Relaxed structures: Pm-3m LaMg(111) on Fddd TiSi2(010)

3 cells of LaMg(111) on 4 of TiSi2(010), with [11-2] along [100]; the film is strained by +1.2% and −1.6% in the plane and +0.2% along its normal. The learned potential PET-MAD placed the film on the substrate, for up to three pairs of terminations. DFT then relaxed up to 6 Å on each side of the interface, with the rest of the substrate held and the rest of the film rigid, and the same atoms of each slab alone.

The interface (18 La, 18 Mg, 48 Si and 24 Ti atoms), relaxed in r2SCAN+rVV10:
108
Lattice="9.5545 0 0 4.7772 8.5082 0 0 0 38.4" pbc="T T F"
Si 3.573 2.115 6.92
Si 8.35 2.115 6.92
Si 5.962 6.37 6.92
Si 10.739 6.37 6.92
Ti 2.394 4.252 7.454
Ti 7.171 4.252 7.454
Ti 4.782 8.506 7.454
Ti 9.56 8.506 7.454
Si 5.971 2.13 8.196
Si 10.749 2.13 8.196
Si 8.36 6.384 8.196
Si 13.137 6.384 8.196
Si 2.391 0.001 8.6
Si 7.168 0.001 8.6
Si 4.779 4.255 8.6
Si 9.556 4.255 8.6
Ti 3.581 2.128 9.528
Ti 8.358 2.128 9.528
Ti 5.969 6.383 9.528
Ti 10.746 6.383 9.528
Si 4.777 0.001 10.211
Si 9.554 0.001 10.211
Si 7.165 4.255 10.211
Si 11.942 4.255 10.211
Si 5.968 2.126 10.768
Si 10.745 2.126 10.768
Si 8.357 6.38 10.768
Si 13.134 6.38 10.768
Ti 2.389 0.001 11.501
Ti 7.166 0.001 11.501
Ti 4.778 4.255 11.501
Ti 9.555 4.255 11.501
Si 3.583 2.127 12.225
Si 8.36 2.127 12.225
Si 5.971 6.381 12.225
Si 10.749 6.381 12.225
Si 0 0 12.847
Si 4.777 0 12.847
Si 2.389 4.254 12.847
Si 7.166 4.254 12.847
Ti 5.961 2.136 13.596
Ti 10.745 2.127 13.595
Ti 3.585 6.379 13.609
Ti 8.371 6.379 13.63
Si 7.154 0.015 14.213
Si 2.4 0 14.263
Si 4.764 4.248 14.297
Si 9.565 4.252 14.289
Si 3.565 2.124 14.924
Si 8.356 2.145 14.879
Si 5.978 6.369 14.855
Si 10.76 6.375 14.908
Ti 0.015 0.005 15.609
Ti 2.391 4.243 15.669
Ti 7.164 4.261 15.692
Ti 9.57 8.506 15.708
Si 5.89 2.193 16.328
Si 3.625 6.326 16.398
Si 10.692 2.151 16.464
Si 8.411 6.368 16.495
Si 12.08 8.389 16.657
Si 2.375 0.064 16.78
Si 4.806 4.218 17.022
Si 9.585 4.234 16.957
Ti 5.988 6.421 17.498
Ti 8.207 2.093 17.593
Ti 10.789 6.405 17.644
Ti 3.535 2.145 17.678
Si 0.403 0.211 18.34
Si 5.856 0.632 18.276
Si 11.696 4.13 18.39
Si 7.499 4.685 18.452
La 8.315 7.762 19.383
La 4.154 5.891 19.579
Mg 5.754 2.9 19.694
La 9.44 2.839 19.797
Mg 10.617 5.676 20.662
Mg 5.687 8.455 21.053
La 7.038 0.163 21.213
La 2.865 2.849 21.533
La 7.255 5.288 21.595
Mg 8.787 8.293 22.842
Mg 4.04 5.842 22.897
Mg 9.071 2.606 22.991
La 5.705 2.763 23.816
La 10.463 5.565 23.964
La 5.705 8.392 24.106
Mg 2.481 2.739 25.122
Mg 7.258 5.575 25.122
Mg 12.036 8.411 25.122
La 8.851 2.739 26.268
La 4.074 5.575 26.268
La 8.851 8.411 26.268
Mg 5.643 2.735 27.369
Mg 10.42 5.571 27.369
Mg 5.643 8.407 27.369
La 2.439 2.731 28.505
La 7.217 5.567 28.505
La 11.994 8.403 28.505
Mg 8.801 2.725 29.844
Mg 4.024 5.561 29.844
Mg 8.801 8.397 29.844
La 5.583 2.723 30.732
La 10.36 5.559 30.732
La 5.583 8.396 30.732
Mg 2.355 2.724 31.654
Mg 7.132 5.56 31.654
Mg 11.909 8.396 31.654

The strained slab of Pm-3m LaMg(111) alone (18 La and 18 Mg atoms), relaxed in r2SCAN+rVV10:
36
Lattice="9.5545 0 0 4.7772 8.5082 0 0 0 25.6" pbc="T T F"
La 9.108 2.741 6.738
La 4.322 5.58 6.741
La 9.1 8.416 6.742
Mg 5.904 2.733 7.785
Mg 10.676 5.568 7.788
Mg 5.899 8.405 7.792
La 2.642 2.738 8.904
La 7.416 5.572 8.907
La 12.19 8.407 8.906
Mg 8.981 2.744 10.057
Mg 4.203 5.583 10.06
Mg 8.978 8.417 10.06
La 5.771 2.746 11.154
La 10.548 5.582 11.155
La 5.771 8.418 11.157
Mg 2.55 2.751 12.327
Mg 7.327 5.587 12.327
Mg 12.104 8.423 12.327
La 8.919 2.751 13.473
La 4.142 5.587 13.473
La 8.919 8.423 13.473
Mg 5.712 2.748 14.574
Mg 10.489 5.583 14.574
Mg 5.712 8.42 14.574
La 2.508 2.744 15.709
La 7.285 5.58 15.709
La 12.063 8.416 15.709
Mg 8.87 2.738 17.049
Mg 4.092 5.574 17.049
Mg 8.87 8.41 17.049
La 5.652 2.736 17.936
La 10.429 5.572 17.936
La 5.652 8.408 17.936
Mg 2.424 2.737 18.859
Mg 7.201 5.573 18.859
Mg 11.978 8.409 18.859

The interface (18 La, 18 Mg, 48 Si and 24 Ti atoms), relaxed in r2SCAN+rVV10:
108
Lattice="9.5545 0 0 4.7772 8.5082 0 0 0 38.4" pbc="T T F"
Si 3.573 2.115 6.852
Si 8.35 2.115 6.852
Si 5.962 6.37 6.852
Si 10.739 6.37 6.852
Ti 2.394 4.252 7.386
Ti 7.171 4.252 7.386
Ti 4.782 8.506 7.386
Ti 9.56 8.506 7.386
Si 5.971 2.13 8.127
Si 10.749 2.13 8.127
Si 8.36 6.384 8.127
Si 13.137 6.384 8.127
Si 2.391 0.001 8.531
Si 7.168 0.001 8.531
Si 4.779 4.255 8.531
Si 9.556 4.255 8.531
Ti 3.581 2.128 9.459
Ti 8.358 2.128 9.459
Ti 5.969 6.383 9.459
Ti 10.746 6.383 9.459
Si 4.777 0.001 10.142
Si 9.554 0.001 10.142
Si 7.165 4.255 10.142
Si 11.942 4.255 10.142
Si 5.968 2.126 10.699
Si 10.745 2.126 10.699
Si 8.357 6.38 10.699
Si 13.134 6.38 10.699
Ti 2.389 0.001 11.432
Ti 7.166 0.001 11.432
Ti 4.778 4.255 11.432
Ti 9.555 4.255 11.432
Si 3.583 2.127 12.157
Si 8.36 2.127 12.157
Si 5.971 6.381 12.157
Si 10.749 6.381 12.157
Si 0 0 12.778
Si 4.777 0 12.778
Si 2.389 4.254 12.778
Si 7.166 4.254 12.778
Ti 1.209 2.128 13.522
Ti 8.357 6.367 13.531
Ti 5.976 2.132 13.552
Ti 13.124 6.389 13.574
Si 7.154 0.006 14.231
Si 4.758 4.256 14.241
Si 9.584 4.259 14.227
Si 7.179 8.506 14.201
Si 3.591 2.111 14.829
Si 8.378 2.133 14.828
Si 5.972 6.375 14.818
Si 10.732 6.402 14.835
Ti 7.168 4.252 15.458
Ti 14.33 8.507 15.483
Ti 11.952 4.276 15.55
Ti 9.553 8.503 15.687
Si 1.261 2.12 16.308
Si 6.02 2.144 16.377
Si 8.337 6.319 16.381
Si 13.095 6.417 16.553
Si 4.729 4.187 16.849
Si 7.156 8.418 16.811
Si 9.665 4.274 16.939
Si 7.175 0.073 17.065
Ti 8.496 2.152 17.533
Ti 5.935 6.316 17.525
Ti 10.668 6.495 17.525
Ti 3.581 1.988 17.562
Si 0.139 0.034 18
Si 7.013 4.136 17.998
Si 9.534 8.428 18.631
Mg 2.722 4.529 18.685
Si 10.722 2.152 18.971
Mg 6.401 1.964 19.427
Mg 6.988 7.958 19.627
La 8.968 4.826 19.987
La 12.726 7.608 20.102
Mg 5.492 4.925 20.466
La 3.496 2.119 20.8
Mg 9.751 1.815 21.546
Mg 9.715 7.733 21.585
La 11.726 4.832 22.531
La 6.451 2.243 22.762
La 6.477 7.439 22.828
Mg 8.425 4.828 23.621
Mg 12.841 7.824 23.692
Mg 3.298 1.855 23.965
La 9.743 1.998 24.941
La 4.966 4.834 24.941
La 9.743 7.67 24.941
Mg 6.558 1.998 26.087
Mg 11.335 4.834 26.087
Mg 6.558 7.67 26.087
La 3.343 1.994 27.176
La 8.12 4.83 27.176
La 12.898 7.667 27.176
Mg 9.687 1.992 28.399
Mg 4.909 4.828 28.399
Mg 9.687 7.664 28.399
La 6.48 1.987 29.556
La 11.257 4.823 29.556
La 6.48 7.659 29.556
Mg 3.254 1.985 30.541
Mg 8.031 4.821 30.541
Mg 12.808 7.657 30.541
La 9.6 1.979 31.659
La 4.823 4.815 31.659
La 9.6 7.651 31.659

The strained slab of Pm-3m LaMg(111) alone (18 La and 18 Mg atoms), relaxed in r2SCAN+rVV10:
36
Lattice="9.5545 0 0 4.7772 8.5082 0 0 0 25.6" pbc="T T F"
Mg 6.768 1.908 6.701
Mg 11.52 4.754 6.705
Mg 6.761 7.604 6.706
La 3.535 1.927 7.686
La 8.288 4.753 7.686
La 13.082 7.578 7.688
Mg 9.859 1.924 8.515
Mg 9.856 7.596 8.52
Mg 5.078 4.763 8.556
La 6.659 1.92 9.909
La 11.42 4.762 9.91
La 6.659 7.61 9.911
Mg 3.453 1.937 11.015
Mg 8.218 4.767 11.015
Mg 13.006 7.595 11.015
La 9.793 1.931 12.137
La 5.015 4.767 12.137
La 9.793 7.603 12.137
Mg 6.608 1.931 13.283
Mg 11.385 4.767 13.283
Mg 6.608 7.603 13.283
La 3.393 1.928 14.372
La 8.17 4.764 14.372
La 12.947 7.6 14.372
Mg 9.736 1.925 15.595
Mg 4.959 4.761 15.595
Mg 9.736 7.598 15.595
La 6.53 1.921 16.752
La 11.307 4.757 16.752
La 6.53 7.593 16.752
Mg 3.303 1.919 17.737
Mg 8.08 4.755 17.737
Mg 12.858 7.591 17.737
La 9.65 1.913 18.855
La 4.873 4.749 18.855
La 9.65 7.585 18.855
